Relaxed structures: Au(001) on Si-ended Ti3SiC2(0001) (312 MAX structure)

The metal film is strained to fit the substrate, and the learned potential PET-MAD placed it. DFT then relaxed the substrate's upper half and the film's two nearest planes, with the rest of the film rigid.

The substrate's slab alone (48 C, 24 Si and 72 Ti atoms), relaxed in r2SCAN+rVV10:
144
Lattice="-4.5923 -7.9541 0 10.7154 -2.6514 0 0 0 34.8805" pbc="T T F"
Ti 0.001 -8.837 5.5
Ti 3.063 -8.837 5.5
Ti 6.124 -8.837 5.5
Ti -1.53 -6.186 5.5
Ti 1.532 -6.186 5.5
Ti 4.593 -6.186 5.5
Ti 7.655 -6.186 5.5
Ti 0.001 -3.534 5.5
Ti 3.063 -3.534 5.5
Ti 6.124 -3.534 5.5
Ti 9.186 -3.534 5.5
Ti 1.532 -0.883 5.5
C 4.593 -9.721 6.531
C -3.061 -7.069 6.531
C 0.001 -7.069 6.531
C 3.062 -7.069 6.531
C 6.124 -7.069 6.531
C -1.53 -4.418 6.531
C 1.532 -4.418 6.531
C 4.593 -4.418 6.531
C 7.655 -4.418 6.531
C 0.001 -1.767 6.531
C 3.062 -1.767 6.531
C 6.124 -1.767 6.531
Ti -1.53 -7.953 7.865
Ti 1.532 -7.953 7.865
Ti 4.593 -7.953 7.865
Ti -3.061 -5.302 7.865
Ti 0.001 -5.302 7.865
Ti 3.062 -5.302 7.865
Ti 6.124 -5.302 7.865
Ti -1.53 -2.651 7.865
Ti 1.532 -2.651 7.865
Ti 4.593 -2.651 7.865
Ti 7.655 -2.651 7.865
Ti 0.001 0.001 7.865
C 0 -8.837 9.128
C 3.062 -8.837 9.128
C 6.123 -8.837 9.128
C -1.53 -6.186 9.128
C 1.531 -6.186 9.128
C 4.593 -6.186 9.128
C 7.654 -6.186 9.128
C 0 -3.534 9.128
C 3.062 -3.534 9.128
C 6.124 -3.534 9.128
C 9.185 -3.534 9.128
C 1.531 -0.883 9.128
Ti 4.592 -9.721 10.231
Ti -3.061 -7.07 10.231
Ti 0 -7.07 10.231
Ti 3.062 -7.07 10.231
Ti 6.123 -7.07 10.231
Ti -1.531 -4.418 10.231
Ti 1.531 -4.418 10.231
Ti 4.592 -4.418 10.231
Ti 7.654 -4.418 10.231
Ti 0 -1.767 10.231
Ti 3.062 -1.767 10.231
Ti 6.123 -1.767 10.231
Si -1.531 -7.954 12.272
Si 1.531 -7.954 12.272
Si 4.592 -7.954 12.272
Si -3.061 -5.303 12.272
Si 0 -5.303 12.272
Si 3.062 -5.303 12.272
Si 6.123 -5.303 12.272
Si -1.531 -2.651 12.272
Si 1.531 -2.651 12.272
Si 4.592 -2.651 12.272
Si 7.654 -2.651 12.272
Si 0 0 12.272
Ti 4.59 -9.722 14.305
Ti -3.059 -7.075 14.306
Ti -0.001 -7.084 14.306
Ti 3.061 -7.078 14.297
Ti 6.126 -7.07 14.298
Ti -1.532 -4.422 14.291
Ti 1.535 -4.42 14.296
Ti 4.596 -4.413 14.3
Ti 7.652 -4.409 14.308
Ti 0.001 -1.762 14.303
Ti 3.064 -1.767 14.31
Ti 6.12 -1.771 14.319
C -0.003 -8.845 15.432
C 3.059 -8.843 15.418
C 6.126 -8.841 15.407
C -1.533 -6.196 15.41
C 1.529 -6.2 15.401
C 4.595 -6.187 15.395
C 7.654 -6.183 15.398
C 0.001 -3.533 15.393
C 3.068 -3.533 15.412
C 6.123 -3.527 15.425
C 9.186 -3.525 15.418
C 1.533 -0.879 15.419
Ti -0.009 -5.309 16.639
Ti -1.539 -7.96 16.719
Ti 1.531 -7.986 16.7
Ti 4.596 -7.957 16.682
Ti -4.579 -7.945 16.695
Ti -3.062 -5.304 16.678
Ti 3.066 -5.306 16.651
Ti 6.121 -5.293 16.674
Ti 9.185 -5.295 16.654
Ti 4.597 -2.654 16.718
Ti 1.534 -2.641 16.674
Ti 7.649 -2.639 16.716
C 3.071 -7.099 17.924
C 6.132 -7.062 17.938
C -1.532 -4.419 17.91
C 1.528 -4.435 17.912
C 4.597 -9.692 17.982
C -0.015 -7.105 17.993
C 4.596 -4.413 17.98
C 7.641 -4.396 17.964
C 0.034 -1.754 17.97
C 3.05 -1.767 18.007
C -3.051 -7.086 18.07
C 6.109 -1.776 18.131
Ti 1.525 -6.2 18.941
Ti 4.581 -6.183 19.021
Ti 7.671 -6.165 19.009
Ti -0.02 -3.555 18.991
Ti 3.011 -3.564 19.048
Ti 9.202 -3.546 19.015
Ti -0.061 -8.866 19.132
Ti 3.124 -8.802 19.142
Ti 6.133 -8.787 19.078
Ti -1.484 -6.109 19.086
Ti 6.138 -3.61 19.158
Ti 1.522 -0.923 19.152
Si 0.418 -5.352 21.099
Si -1.39 -2.61 21.114
Si 5.268 -10.03 21.195
Si 4.707 -7.755 21.209
Si 2.739 -6.391 21.162
Si 6.141 -5.859 21.208
Si -2.551 -4.763 21.181
Si 1.128 -3 21.22
Si 7.913 -3.347 21.317
Si 4.148 -4.531 21.387
Si 3.456 -2.274 21.367
Si -1.414 -6.753 21.766

The substrate's slab alone (48 C, 24 Si and 72 Ti atoms), relaxed in r2SCAN+rVV10:
144
Lattice="-4.5923 -7.9541 0 10.7154 -2.6514 0 0 0 34.8805" pbc="T T F"
Ti 0.001 -8.837 5.5
Ti 3.063 -8.837 5.5
Ti 6.124 -8.837 5.5
Ti -1.53 -6.186 5.5
Ti 1.532 -6.186 5.5
Ti 4.593 -6.186 5.5
Ti 7.655 -6.186 5.5
Ti 0.001 -3.534 5.5
Ti 3.063 -3.534 5.5
Ti 6.124 -3.534 5.5
Ti 9.186 -3.534 5.5
Ti 1.532 -0.883 5.5
C 4.593 -9.721 6.531
C -3.061 -7.069 6.531
C 0.001 -7.069 6.531
C 3.062 -7.069 6.531
C 6.124 -7.069 6.531
C -1.53 -4.418 6.531
C 1.532 -4.418 6.531
C 4.593 -4.418 6.531
C 7.655 -4.418 6.531
C 0.001 -1.767 6.531
C 3.062 -1.767 6.531
C 6.124 -1.767 6.531
Ti -1.53 -7.953 7.865
Ti 1.532 -7.953 7.865
Ti 4.593 -7.953 7.865
Ti -3.061 -5.302 7.865
Ti 0.001 -5.302 7.865
Ti 3.062 -5.302 7.865
Ti 6.124 -5.302 7.865
Ti -1.53 -2.651 7.865
Ti 1.532 -2.651 7.865
Ti 4.593 -2.651 7.865
Ti 7.655 -2.651 7.865
Ti 0.001 0.001 7.865
C 0 -8.837 9.128
C 3.062 -8.837 9.128
C 6.123 -8.837 9.128
C -1.53 -6.186 9.128
C 1.531 -6.186 9.128
C 4.593 -6.186 9.128
C 7.654 -6.186 9.128
C 0 -3.534 9.128
C 3.062 -3.534 9.128
C 6.124 -3.534 9.128
C 9.185 -3.534 9.128
C 1.531 -0.883 9.128
Ti 4.592 -9.721 10.231
Ti -3.061 -7.07 10.231
Ti 0 -7.07 10.231
Ti 3.062 -7.07 10.231
Ti 6.123 -7.07 10.231
Ti -1.531 -4.418 10.231
Ti 1.531 -4.418 10.231
Ti 4.592 -4.418 10.231
Ti 7.654 -4.418 10.231
Ti 0 -1.767 10.231
Ti 3.062 -1.767 10.231
Ti 6.123 -1.767 10.231
Si -1.531 -7.954 12.272
Si 1.531 -7.954 12.272
Si 4.592 -7.954 12.272
Si -3.061 -5.303 12.272
Si 0 -5.303 12.272
Si 3.062 -5.303 12.272
Si 6.123 -5.303 12.272
Si -1.531 -2.651 12.272
Si 1.531 -2.651 12.272
Si 4.592 -2.651 12.272
Si 7.654 -2.651 12.272
Si 0 0 12.272
Ti 4.592 -9.722 14.297
Ti -3.061 -7.07 14.297
Ti 0 -7.07 14.297
Ti 3.062 -7.07 14.297
Ti 6.123 -7.07 14.297
Ti -1.531 -4.419 14.297
Ti 1.531 -4.419 14.297
Ti 4.592 -4.419 14.297
Ti 7.654 -4.419 14.297
Ti 0 -1.768 14.297
Ti 3.062 -1.768 14.297
Ti 6.123 -1.768 14.297
C 0 -8.838 15.407
C 3.061 -8.838 15.407
C 6.123 -8.838 15.407
C -1.531 -6.186 15.407
C 1.531 -6.186 15.407
C 4.592 -6.186 15.407
C 7.654 -6.186 15.407
C 0 -3.535 15.407
C 3.061 -3.535 15.407
C 6.123 -3.535 15.407
C 9.184 -3.535 15.407
C 1.531 -0.884 15.407
Ti -1.531 -7.954 16.686
Ti 1.531 -7.954 16.686
Ti 4.592 -7.954 16.686
Ti -3.061 -5.303 16.686
Ti 0 -5.303 16.686
Ti 3.062 -5.303 16.686
Ti 6.123 -5.303 16.686
Ti -1.531 -2.651 16.686
Ti 1.531 -2.651 16.686
Ti 4.592 -2.651 16.686
Ti 7.654 -2.651 16.686
Ti 0 0 16.686
C 4.592 -9.721 17.97
C -3.062 -7.07 17.97
C 0 -7.07 17.97
C 3.062 -7.07 17.97
C 6.123 -7.07 17.97
C -1.531 -4.419 17.97
C 1.531 -4.419 17.97
C 4.592 -4.419 17.97
C 7.654 -4.419 17.97
C 0 -1.767 17.97
C 3.062 -1.767 17.97
C 6.123 -1.767 17.97
Ti 0 -8.838 19.074
Ti 3.061 -8.838 19.074
Ti 6.123 -8.838 19.074
Ti -1.531 -6.186 19.074
Ti 1.531 -6.186 19.074
Ti 4.592 -6.186 19.074
Ti 7.654 -6.186 19.074
Ti 0 -3.535 19.074
Ti 3.061 -3.535 19.074
Ti 6.123 -3.535 19.074
Ti 9.184 -3.535 19.074
Ti 1.53 -0.884 19.074
Si 6.121 -10.604 21.218
Si -1.532 -7.952 21.218
Si 1.529 -7.952 21.218
Si 4.591 -7.952 21.218
Si 7.652 -7.952 21.218
Si -0.002 -5.301 21.218
Si 3.06 -5.301 21.218
Si 6.121 -5.301 21.218
Si 9.183 -5.301 21.218
Si 1.529 -2.65 21.218
Si 4.591 -2.65 21.218
Si 7.652 -2.65 21.218

The strained film alone (44 Au atoms), relaxed in r2SCAN+rVV10:
44
Lattice="-4.5923 -7.9541 0 10.7154 -2.6514 0 0 0 34.8805" pbc="T T F"
Au 5.243 -8.803 23.726
Au 0.929 -8.562 23.726
Au 7.47 -6.874 23.726
Au 3.156 -6.633 23.726
Au -1.158 -6.392 23.726
Au 5.382 -4.705 23.726
Au 1.068 -4.464 23.726
Au 7.609 -2.777 23.726
Au 3.295 -2.536 23.726
Au -1.019 -2.295 23.726
Au 1.208 -0.366 23.726
Au 3.088 -8.681 25.658
Au -1.226 -8.439 25.658
Au 5.315 -6.752 25.658
Au 1.001 -6.511 25.658
Au -3.313 -6.27 25.658
Au 7.542 -4.824 25.658
Au 3.228 -4.583 25.658
Au -1.086 -4.342 25.658
Au 9.768 -2.896 25.658
Au 5.454 -2.655 25.658
Au 1.14 -2.414 25.658
Au 5.25 -8.797 27.615
Au 0.936 -8.556 27.615
Au 7.477 -6.869 27.615
Au 3.163 -6.628 27.615
Au -1.151 -6.387 27.615
Au 5.389 -4.699 27.615
Au 1.075 -4.458 27.615
Au 7.616 -2.771 27.615
Au 3.302 -2.53 27.615
Au -1.012 -2.289 27.615
Au 1.215 -0.361 27.615
Au 3.093 -8.676 29.665
Au -1.221 -8.435 29.665
Au 5.32 -6.748 29.665
Au 1.006 -6.507 29.665
Au -3.308 -6.266 29.665
Au 7.546 -4.82 29.665
Au 3.232 -4.579 29.665
Au -1.082 -4.338 29.665
Au 9.773 -2.892 29.665
Au 5.459 -2.651 29.665
Au 1.145 -2.41 29.665
